Relaxed point defects in BiMo6Se8 (R-3)

Each is one defect in a periodic cell, named by the atoms that it adds and removes. Nearby atoms may have rearranged, and its site needn't be the most stable one. Unless it was free, the lattice is the bulk crystal's, which may come from another functional.

One Se vacancy (Bi4Mo24Se31), relaxed in r2SCAN:
59
Lattice="0 11.1117 3.9559 9.6231 -5.5559 3.9559 9.6231 5.5559 -3.9559" pbc="T T T"
Bi 9.623 5.556 -1.713
Se 7.875 2.594 -1.029
Se 13.062 5.523 -1.029
Se 7.931 8.55 -1.029
Mo 5.488 1.399 -0.9
Mo 15.29 4.053 -0.9
Mo 8.09 11.215 -0.9
Mo 15.113 1.394 -0.845
Mo 3.273 2.882 -0.845
Mo 12.888 2.891 -0.842
Mo 5.682 4.06 -0.842
Mo 10.297 9.716 -0.842
Mo 10.481 12.391 -0.845
Se 6.58 -0.309 0.943
Mo 8.759 4.325 0.854
Mo 11.12 5.424 0.854
Se 16.223 5.854 0.943
Mo 8.988 6.919 0.854
Se 6.064 11.123 0.943
Se 16.212 -0.321 1.005
Se 1.239 2.788 1.005
Se 10.858 2.825 1.011
Se 6.64 5.851 1.011
Se 11.37 7.991 1.011
Se 11.417 14.201 1.005
Se 4.823 2.755 1.123
Se 14.448 2.799 1.123
Se 9.597 11.113 1.123
Se 9.664 0.004 2.851
Se 4.793 8.296 2.851
Se 14.41 8.368 2.851
Se 7.779 -3.032 2.985
Se 13.213 -0.013 3.04
Se 7.866 3.072 2.978
Se 3.005 5.231 3.04
Se 12.652 5.276 2.978
Se 8.35 8.319 2.978
Se 17.982 8.254 2.985
Se 3.107 11.446 2.985
Se 12.65 11.45 3.04
Mo 10.273 4.203 3.126
Mo 8.126 5.669 3.126
Mo 10.469 6.796 3.126
Bi 14.148 2.919 3.977
Bi 5.077 2.955 3.977
Bi 9.643 10.793 3.977
Mo 8.781 -1.295 4.815
Mo 8.943 1.368 4.823
Mo 13.589 7.061 4.823
Mo 6.336 8.238 4.823
Mo 15.976 8.252 4.815
Mo 4.11 9.71 4.815
Mo 11.17 -0.129 4.873
Mo 3.926 7.058 4.873
Mo 13.772 9.738 4.873
Se 11.36 2.467 4.952
Se 6.079 5.595 4.952
Se 11.429 8.605 4.952
Se 9.623 5.556 5.156
